Relaxed point defects in Be3S2Se (Cmc21)

Each is one defect in a periodic cell, named by the atoms that it adds and removes. Nearby atoms may have rearranged, and its site needn't be the most stable one. Unless it was free, the lattice is the bulk crystal's, which may come from another functional.

One interstitial H atom (Be108HS72Se36, charge +1), loosely relaxed in r2SCAN:
217
Lattice="10.5117 0 0 0 0 -11.5513 5.2558 27.3149 0" pbc="T T T"
Be 3.508 0.969 -11.528
Be 7.013 0.969 -11.528
Be 10.517 0.968 -11.528
Be 1.754 3.913 -11.535
Be 5.261 3.912 -11.537
Be 8.769 3.912 -11.536
Be 10.516 6.873 -11.527
Be 7.004 19.504 -11.489
Be 10.508 19.505 -11.49
Be 14.012 19.504 -11.49
Be 5.255 22.412 -11.517
Be 8.759 22.412 -11.517
Be 12.263 22.412 -11.517
Be 7.01 25.346 -11.521
Be 10.513 25.346 -11.521
Be 14.017 25.346 -11.521
S 3.508 0.986 -9.373
S 7.013 0.986 -9.373
S 10.517 0.983 -9.374
S 1.752 3.924 -9.379
S 5.261 3.925 -9.379
S 8.773 3.922 -9.38
S 7.031 6.849 -9.406
S 3.489 6.852 -9.404
S 10.516 6.874 -9.369
Se 5.253 9.876 -9.365
Se 8.755 9.901 -9.378
Se 12.263 9.902 -9.378
Se 3.501 13.117 -9.383
Se 6.999 13.116 -9.383
Se 10.506 13.105 -9.379
Se 5.25 16.329 -9.382
Se 8.755 16.326 -9.384
Se 12.257 16.327 -9.384
S 7.005 19.457 -9.362
S 10.508 19.458 -9.363
S 14.012 19.457 -9.362
S 5.256 22.409 -9.362
S 8.76 22.41 -9.362
S 12.263 22.41 -9.362
S 7.01 25.357 -9.368
S 10.514 25.358 -9.368
S 14.018 25.357 -9.368
Be 5.261 7.744 -8.75
Be 3.501 4.87 -8.661
Be 7.024 4.865 -8.663
Be 3.507 11.018 -8.708
Be 6.998 11.017 -8.708
Be 10.508 11.007 -8.675
Be 5.25 14.231 -8.677
Be 8.758 14.225 -8.678
Be 12.253 14.227 -8.679
Be 3.497 17.463 -8.695
Be 7.004 17.463 -8.695
Be 10.506 17.465 -8.696
Be 1.755 1.939 -8.642
Be 5.261 1.939 -8.643
Be 8.769 1.938 -8.643
Be 10.517 4.887 -8.645
Be 1.752 7.814 -8.624
Be 8.766 7.811 -8.625
Be 5.253 20.431 -8.623
Be 8.757 20.432 -8.624
Be 12.261 20.432 -8.624
Be 7.008 23.378 -8.63
Be 10.512 23.379 -8.63
Be 14.016 23.378 -8.63
Be 5.259 26.316 -8.636
Be 8.762 26.318 -8.636
Be 12.267 26.318 -8.636
S 5.27 7.548 -6.585
S 1.754 1.934 -6.487
S 5.26 1.933 -6.487
S 8.772 1.928 -6.487
S 7.033 4.846 -6.495
S 3.5 4.865 -6.493
S 10.519 4.895 -6.486
S 1.758 7.86 -6.485
S 8.758 7.854 -6.485
Se 10.503 10.99 -6.489
Se 3.44 11.064 -6.51
Se 7.052 11.058 -6.508
Se 5.247 14.23 -6.493
Se 8.772 14.242 -6.498
Se 12.234 14.245 -6.498
Se 3.496 17.423 -6.497
Se 7.003 17.422 -6.497
Se 10.505 17.433 -6.498
S 5.252 20.437 -6.47
S 8.755 20.44 -6.47
S 12.261 20.44 -6.47
S 7.007 23.372 -6.477
S 10.511 23.373 -6.476
S 14.015 23.373 -6.477
S 5.26 26.307 -6.482
S 8.762 26.31 -6.481
S 12.267 26.31 -6.482
H 5.38 8.862 -6.296
Be 8.787 3.886 -5.75
Be 8.767 9.849 -5.781
Be 12.244 9.854 -5.781
Be 10.504 13.12 -5.778
Be 3.463 13.198 -5.776
Be 7.029 13.199 -5.774
Be 5.249 16.346 -5.784
Be 8.759 16.349 -5.783
Be 12.25 16.351 -5.783
Be 3.507 0.963 -5.749
Be 7.015 0.963 -5.75
Be 10.518 0.957 -5.749
Be 1.743 3.894 -5.75
Be 5.263 3.889 -5.748
Be 3.414 6.803 -5.719
Be 7.108 6.775 -5.728
Be 10.516 6.866 -5.744
Be 7.004 19.508 -5.713
Be 10.507 19.514 -5.713
Be 14.011 19.508 -5.713
Be 5.255 22.412 -5.74
Be 8.758 22.414 -5.741
Be 12.263 22.414 -5.741
Be 7.01 25.343 -5.745
Be 10.514 25.345 -5.745
Be 14.018 25.344 -5.745
Be 5.241 10.646 -5.544
S 3.508 0.988 -3.597
S 7.013 0.988 -3.597
S 10.517 0.986 -3.596
S 1.755 3.93 -3.6
S 5.261 3.929 -3.602
S 8.769 3.928 -3.6
S 3.499 6.873 -3.597
S 7.018 6.868 -3.602
S 10.515 6.875 -3.595
Se 5.251 9.947 -3.566
Se 8.753 9.903 -3.598
Se 12.263 9.905 -3.598
Se 3.492 13.128 -3.598
Se 7.007 13.127 -3.598
Se 10.506 13.111 -3.603
Se 5.25 16.332 -3.606
Se 8.756 16.332 -3.605
Se 12.256 16.333 -3.605
S 7.005 19.459 -3.586
S 10.508 19.462 -3.585
S 14.012 19.459 -3.586
S 5.255 22.41 -3.586
S 8.759 22.411 -3.586
S 12.263 22.411 -3.586
S 7.01 25.358 -3.592
S 10.514 25.359 -3.592
S 14.018 25.359 -3.592
Be 1.756 1.943 -2.863
Be 5.261 1.941 -2.865
Be 8.766 1.942 -2.863
Be 3.507 4.876 -2.867
Be 7.015 4.874 -2.867
Be 10.517 4.889 -2.864
Be 5.259 7.783 -2.862
Be 3.472 11.038 -2.865
Be 7.032 11.036 -2.866
Be 10.507 11.014 -2.894
Be 5.25 14.238 -2.89
Be 8.765 14.236 -2.891
Be 12.246 14.237 -2.891
Be 3.497 17.467 -2.916
Be 7.003 17.466 -2.916
Be 10.506 17.469 -2.916
Be 7.008 23.379 -2.854
Be 10.512 23.38 -2.854
Be 14.016 23.379 -2.854
Be 5.259 26.319 -2.859
Be 8.762 26.32 -2.859
Be 12.266 26.32 -2.86
Be 1.743 7.819 -2.829
Be 8.771 7.816 -2.832
Be 5.253 20.433 -2.847
Be 8.757 20.434 -2.847
Be 12.261 20.434 -2.847
S 1.756 1.943 -0.711
S 5.26 1.943 -0.712
S 8.765 1.942 -0.711
S 3.509 4.892 -0.72
S 7.014 4.89 -0.72
S 10.517 4.899 -0.712
S 1.752 7.861 -0.709
S 5.26 7.861 -0.734
S 8.767 7.859 -0.711
Se 3.499 11.002 -0.698
Se 7.01 11.001 -0.698
Se 10.509 10.995 -0.715
Se 5.251 14.218 -0.717
Se 8.757 14.216 -0.715
Se 12.255 14.217 -0.715
Se 3.498 17.417 -0.72
Se 7.003 17.417 -0.72
Se 10.506 17.419 -0.72
S 5.252 20.436 -0.695
S 8.756 20.437 -0.695
S 12.26 20.437 -0.695
S 7.007 23.373 -0.701
S 10.511 23.374 -0.701
S 14.015 23.373 -0.701
S 5.258 26.313 -0.706
S 8.762 26.314 -0.706
S 12.266 26.314 -0.706
Be 3.499 6.869 -0.005
Be 7.022 6.867 -0.006
Be 5.255 9.861 -0.036
Be 8.763 9.861 -0.031
Be 12.259 9.862 -0.031
Be 3.498 13.129 -0.009
Be 7.004 13.127 -0.009
Be 10.507 13.115 -0.007
Be 5.251 16.332 -0.011
Be 8.755 16.33 -0.012
Be 12.257 16.331 -0.012

One interstitial H atom (Be108HS72Se36, charge -1), loosely relaxed in r2SCAN:
217
Lattice="10.5117 0 0 0 0 -11.5513 5.2558 27.3149 0" pbc="T T T"
Be 3.506 0.977 -11.521
Be 7.01 0.981 -11.52
Be 10.513 0.979 -11.522
Be 1.754 3.928 -11.525
Be 5.257 3.929 -11.525
Be 8.762 3.93 -11.525
Be 3.506 6.886 -11.525
Be 7.01 6.886 -11.525
Be 10.514 6.886 -11.525
Be 7.007 19.488 -11.473
Be 10.526 19.489 -11.488
Be 14.015 19.494 -11.492
Be 5.249 22.413 -11.506
Be 8.765 22.415 -11.492
Be 12.264 22.409 -11.502
Be 7.008 25.355 -11.517
Be 10.516 25.351 -11.506
Be 14.014 25.352 -11.513
S 3.506 1.001 -9.367
S 7.01 1.004 -9.367
S 10.512 1.003 -9.368
S 1.753 3.942 -9.37
S 5.257 3.943 -9.37
S 8.761 3.944 -9.37
S 3.506 6.88 -9.37
S 7.01 6.88 -9.37
S 10.514 6.88 -9.37
Se 5.258 9.901 -9.399
Se 8.762 9.901 -9.399
Se 12.266 9.9 -9.398
Se 3.507 13.099 -9.397
Se 7.011 13.102 -9.396
Se 10.514 13.101 -9.396
Se 5.26 16.312 -9.385
Se 8.763 16.315 -9.383
Se 12.269 16.311 -9.392
S 7.006 19.445 -9.36
S 10.53 19.441 -9.375
S 14.014 19.444 -9.371
S 5.25 22.416 -9.367
S 8.765 22.422 -9.356
S 12.266 22.409 -9.357
S 7.008 25.38 -9.372
S 10.515 25.372 -9.36
S 14.015 25.371 -9.362
Be 3.506 11.002 -8.69
Be 7.011 11.005 -8.69
Be 10.514 11.004 -8.69
Be 5.259 14.21 -8.681
Be 8.763 14.213 -8.68
Be 12.268 14.208 -8.685
Be 3.51 17.447 -8.694
Be 10.518 17.446 -8.693
Be 8.773 20.423 -8.655
Be 1.754 1.961 -8.635
Be 5.258 1.962 -8.635
Be 8.761 1.964 -8.635
Be 3.505 4.905 -8.639
Be 7.009 4.905 -8.638
Be 10.513 4.905 -8.638
Be 1.754 7.822 -8.617
Be 5.258 7.823 -8.617
Be 8.762 7.823 -8.617
Be 7.01 17.44 -8.644
Be 5.253 20.425 -8.632
Be 12.27 20.424 -8.618
Be 7.005 23.39 -8.644
Be 10.527 23.39 -8.569
Be 14.01 23.382 -8.619
Be 5.255 26.332 -8.63
Be 8.765 26.329 -8.627
Be 12.263 26.333 -8.624
S 8.858 20.379 -6.556
S 1.755 1.959 -6.48
S 5.257 1.962 -6.48
S 8.762 1.967 -6.48
S 3.506 4.907 -6.482
S 7.009 4.908 -6.482
S 10.514 4.908 -6.482
S 1.754 7.857 -6.487
S 5.258 7.858 -6.487
S 8.762 7.858 -6.487
Se 3.505 10.985 -6.509
Se 7.01 10.986 -6.51
Se 10.515 10.987 -6.509
Se 5.257 14.195 -6.506
Se 8.764 14.199 -6.505
Se 12.269 14.194 -6.507
Se 3.51 17.401 -6.5
Se 7.005 17.431 -6.482
Se 10.522 17.39 -6.499
S 12.278 20.437 -6.471
S 5.2 20.463 -6.508
S 6.944 23.435 -6.523
S 10.523 23.391 -6.477
S 13.995 23.402 -6.475
S 5.252 26.342 -6.477
S 8.767 26.329 -6.477
S 12.268 26.348 -6.476
Be 5.258 9.862 -5.822
Be 8.763 9.863 -5.823
Be 12.266 9.86 -5.822
Be 3.511 13.102 -5.801
Be 7.011 13.107 -5.802
Be 10.511 13.107 -5.801
Be 5.297 16.323 -5.814
Be 8.723 16.331 -5.814
Be 12.272 16.308 -5.8
Be 5.23 22.432 -5.759
Be 12.227 22.445 -5.767
Be 10.528 25.313 -5.765
Be 3.509 0.977 -5.749
Be 7.011 0.989 -5.747
Be 10.511 0.989 -5.747
Be 1.754 3.93 -5.75
Be 5.257 3.932 -5.749
Be 8.762 3.935 -5.749
Be 3.506 6.886 -5.749
Be 7.01 6.887 -5.749
Be 10.514 6.887 -5.749
Be 10.544 19.484 -5.721
Be 14.018 19.496 -5.726
Be 7.01 25.366 -5.75
Be 14.007 25.362 -5.748
Be 7.045 20.038 -5.533
Be 8.236 22.085 -5.533
H 7.1 21.37 -5.028
S 3.506 0.998 -3.591
S 7.01 1.004 -3.59
S 10.513 1.001 -3.591
S 1.753 3.941 -3.594
S 5.256 3.942 -3.594
S 8.761 3.943 -3.593
S 3.506 6.879 -3.594
S 7.01 6.879 -3.594
S 10.514 6.879 -3.594
Se 5.258 9.9 -3.623
Se 8.762 9.9 -3.623
Se 12.266 9.899 -3.622
Se 3.506 13.099 -3.62
Se 7.011 13.101 -3.62
Se 10.515 13.1 -3.621
Se 5.258 16.307 -3.619
Se 8.765 16.31 -3.619
Se 12.269 16.314 -3.616
S 10.511 19.453 -3.584
S 14.022 19.451 -3.589
S 5.232 22.424 -3.571
S 12.263 22.414 -3.586
S 7.009 25.362 -3.587
S 10.518 25.367 -3.589
S 14.013 25.371 -3.587
S 7.015 19.426 -3.505
S 8.774 22.414 -3.498
Be 1.755 1.958 -2.861
Be 5.257 1.96 -2.86
Be 8.761 1.961 -2.859
Be 3.505 4.904 -2.863
Be 7.009 4.904 -2.862
Be 10.513 4.904 -2.862
Be 3.506 11.003 -2.915
Be 7.01 11.005 -2.915
Be 10.514 11.004 -2.915
Be 5.258 14.212 -2.912
Be 8.764 14.214 -2.912
Be 12.267 14.211 -2.912
Be 7.011 17.428 -2.915
Be 3.513 17.45 -2.931
Be 10.513 17.452 -2.931
Be 12.267 20.429 -2.858
Be 5.257 26.325 -2.861
Be 8.766 26.321 -2.861
Be 12.261 26.329 -2.858
Be 1.754 7.822 -2.841
Be 5.258 7.822 -2.841
Be 8.762 7.822 -2.841
Be 5.265 20.431 -2.832
Be 8.753 20.425 -2.791
Be 7.002 23.37 -2.83
Be 10.525 23.386 -2.843
Be 14.006 23.38 -2.847
S 1.754 1.954 -0.704
S 5.257 1.956 -0.704
S 8.762 1.957 -0.704
S 3.505 4.905 -0.706
S 7.009 4.905 -0.706
S 10.514 4.905 -0.706
S 1.754 7.858 -0.711
S 5.258 7.859 -0.711
S 8.762 7.859 -0.711
Se 3.506 10.99 -0.734
Se 7.01 10.991 -0.734
Se 10.514 10.991 -0.734
Se 5.258 14.204 -0.731
Se 8.763 14.205 -0.731
Se 12.266 14.204 -0.733
Se 3.51 17.407 -0.73
Se 7.011 17.399 -0.714
Se 10.514 17.405 -0.73
S 5.254 20.437 -0.681
S 8.768 20.431 -0.655
S 12.268 20.436 -0.699
S 7.003 23.381 -0.68
S 10.519 23.383 -0.683
S 14.01 23.383 -0.691
S 5.255 26.325 -0.703
S 8.763 26.322 -0.702
S 12.265 26.327 -0.7
Be 5.258 9.864 -0.046
Be 8.762 9.864 -0.047
Be 12.266 9.863 -0.046
Be 3.507 13.108 -0.023
Be 7.011 13.109 -0.022
Be 10.514 13.109 -0.023
Be 5.259 16.313 -0.009
Be 8.764 16.315 -0.007
Be 12.268 16.317 -0.021

One interstitial H atom (Be108HS72Se36, atomic moments summing to 0.6 μB), loosely relaxed in r2SCAN:
217
Lattice="10.5117 0 0 0 0 -11.5513 5.2558 27.3149 0" pbc="T T T"
Be 3.506 0.975 -11.528
Be 7.01 0.975 -11.528
Be 10.514 0.972 -11.529
Be 1.752 3.921 -11.535
Be 5.259 3.923 -11.534
Be 8.765 3.921 -11.535
Be 3.499 6.876 -11.55
Be 7.017 6.876 -11.549
Be 10.514 6.884 -11.527
Be 7.006 19.499 -11.491
Be 10.51 19.502 -11.492
Be 14.014 19.499 -11.491
Be 5.255 22.409 -11.518
Be 8.759 22.41 -11.519
Be 12.263 22.41 -11.519
Be 7.009 25.347 -11.523
Be 10.513 25.348 -11.523
Be 14.016 25.347 -11.523
S 3.506 0.984 -9.374
S 7.011 0.984 -9.374
S 10.514 0.977 -9.376
S 1.745 3.918 -9.382
S 5.258 3.926 -9.377
S 8.771 3.918 -9.382
S 3.481 6.847 -9.409
S 7.035 6.847 -9.408
S 10.514 6.875 -9.37
Se 8.757 9.904 -9.377
Se 12.268 9.904 -9.377
Se 3.505 13.118 -9.377
Se 7.004 13.118 -9.377
Se 10.51 13.105 -9.375
Se 5.253 16.332 -9.38
Se 8.758 16.33 -9.381
Se 12.261 16.33 -9.382
S 7.007 19.46 -9.363
S 10.51 19.462 -9.364
S 14.013 19.46 -9.363
S 5.256 22.41 -9.363
S 8.76 22.411 -9.364
S 12.263 22.411 -9.364
S 7.01 25.355 -9.369
S 10.512 25.358 -9.369
S 14.015 25.355 -9.369
Se 5.257 9.868 -9.331
Be 3.494 4.876 -8.65
Be 7.023 4.876 -8.65
Be 5.258 7.712 -8.677
Be 3.51 11.011 -8.67
Be 7.002 11.011 -8.67
Be 10.512 10.996 -8.667
Be 5.255 14.225 -8.667
Be 8.761 14.22 -8.671
Be 12.26 14.22 -8.672
Be 3.501 17.462 -8.694
Be 7.006 17.461 -8.694
Be 10.51 17.464 -8.696
Be 1.749 1.943 -8.643
Be 5.258 1.949 -8.643
Be 8.767 1.943 -8.643
Be 10.514 4.893 -8.644
Be 1.756 7.813 -8.617
Be 8.76 7.813 -8.617
Be 5.255 20.431 -8.625
Be 8.759 20.433 -8.626
Be 12.262 20.433 -8.626
Be 7.008 23.38 -8.632
Be 10.512 23.382 -8.632
Be 14.015 23.38 -8.632
Be 5.257 26.318 -8.637
Be 8.761 26.323 -8.637
Be 12.265 26.323 -8.637
S 5.258 7.44 -6.622
S 1.742 1.913 -6.488
S 5.258 1.921 -6.488
S 8.774 1.913 -6.488
S 3.467 4.817 -6.491
S 7.05 4.817 -6.491
S 10.514 4.892 -6.488
S 1.769 7.859 -6.486
S 8.747 7.86 -6.486
Se 10.513 10.995 -6.485
Se 3.444 11.115 -6.491
Se 7.067 11.113 -6.491
Se 5.255 14.242 -6.488
Se 8.78 14.264 -6.493
Se 12.239 14.262 -6.494
Se 3.5 17.429 -6.495
Se 7.006 17.428 -6.495
Se 10.51 17.445 -6.497
S 5.255 20.438 -6.472
S 8.757 20.443 -6.472
S 12.263 20.443 -6.472
S 7.008 23.369 -6.478
S 10.512 23.372 -6.478
S 14.015 23.369 -6.478
S 5.257 26.294 -6.483
S 8.76 26.304 -6.482
S 12.266 26.304 -6.482
H 5.256 9.021 -6.212
Be 10.514 0.948 -5.751
Be 3.503 0.964 -5.752
Be 7.013 0.964 -5.752
Be 1.731 3.882 -5.754
Be 5.258 3.895 -5.761
Be 8.786 3.882 -5.754
Be 3.47 6.786 -5.762
Be 7.047 6.786 -5.762
Be 10.514 6.885 -5.757
Be 8.749 9.871 -5.798
Be 12.276 9.87 -5.798
Be 10.509 13.122 -5.783
Be 3.469 13.192 -5.774
Be 7.04 13.191 -5.775
Be 5.253 16.339 -5.785
Be 8.767 16.352 -5.783
Be 12.252 16.351 -5.783
Be 5.255 10.351 -5.673
Be 7.007 19.505 -5.715
Be 10.51 19.514 -5.715
Be 14.014 19.506 -5.715
Be 5.256 22.41 -5.742
Be 8.759 22.413 -5.742
Be 12.264 22.413 -5.742
Be 7.01 25.34 -5.746
Be 10.513 25.345 -5.747
Be 14.016 25.34 -5.746
S 3.505 0.988 -3.597
S 7.01 0.988 -3.597
S 10.514 0.983 -3.596
S 1.749 3.928 -3.599
S 5.258 3.93 -3.607
S 8.767 3.928 -3.599
S 3.505 6.875 -3.611
S 7.011 6.874 -3.611
S 10.514 6.88 -3.602
Se 8.752 9.911 -3.603
Se 12.272 9.911 -3.604
Se 5.256 9.961 -3.566
Se 3.498 13.132 -3.593
Se 7.011 13.131 -3.594
Se 10.51 13.113 -3.604
Se 5.253 16.337 -3.604
Se 8.761 16.336 -3.603
Se 12.258 16.335 -3.603
S 7.007 19.462 -3.586
S 10.51 19.465 -3.586
S 14.013 19.462 -3.586
S 5.256 22.411 -3.587
S 8.76 22.413 -3.587
S 12.264 22.413 -3.587
S 7.009 25.358 -3.592
S 10.512 25.359 -3.592
S 14.016 25.358 -3.592
Be 1.753 1.953 -2.864
Be 5.258 1.955 -2.867
Be 8.764 1.952 -2.864
Be 3.506 4.895 -2.874
Be 7.01 4.895 -2.875
Be 10.514 4.9 -2.868
Be 5.258 7.825 -2.87
Be 3.496 11.029 -2.865
Be 7.016 11.028 -2.865
Be 10.512 11.003 -2.899
Be 5.255 14.23 -2.89
Be 8.764 14.226 -2.891
Be 12.256 14.226 -2.891
Be 3.5 17.463 -2.917
Be 7.007 17.463 -2.917
Be 10.51 17.467 -2.916
Be 7.008 23.382 -2.856
Be 10.512 23.383 -2.856
Be 14.016 23.382 -2.856
Be 5.257 26.324 -2.86
Be 8.761 26.327 -2.861
Be 12.265 26.327 -2.861
Be 1.753 7.82 -2.844
Be 8.762 7.82 -2.844
Be 5.255 20.432 -2.849
Be 8.758 20.434 -2.849
Be 12.262 20.434 -2.849
S 1.753 1.942 -0.711
S 5.258 1.943 -0.712
S 8.763 1.942 -0.711
S 3.506 4.893 -0.722
S 7.011 4.893 -0.723
S 10.514 4.902 -0.713
S 1.751 7.865 -0.715
S 5.258 7.867 -0.724
S 8.764 7.864 -0.716
Se 3.503 11.007 -0.689
Se 7.01 11.007 -0.689
Se 10.512 11 -0.716
Se 5.254 14.221 -0.714
Se 8.761 14.219 -0.713
Se 12.259 14.219 -0.713
Se 3.501 17.417 -0.72
Se 7.007 17.417 -0.72
Se 10.509 17.421 -0.72
S 5.254 20.435 -0.696
S 8.758 20.437 -0.696
S 12.263 20.437 -0.696
S 7.008 23.372 -0.702
S 10.512 23.372 -0.702
S 14.016 23.372 -0.702
S 5.257 26.31 -0.706
S 8.761 26.313 -0.707
S 12.265 26.313 -0.707
Be 5.257 9.862 0.001
Be 8.763 9.865 -0.026
Be 12.263 9.866 -0.026
Be 3.501 13.123 0
Be 7.007 13.123 0
Be 10.511 13.112 -0.003
Be 5.254 16.325 -0.009
Be 8.759 16.324 -0.009
Be 12.26 16.325 -0.01
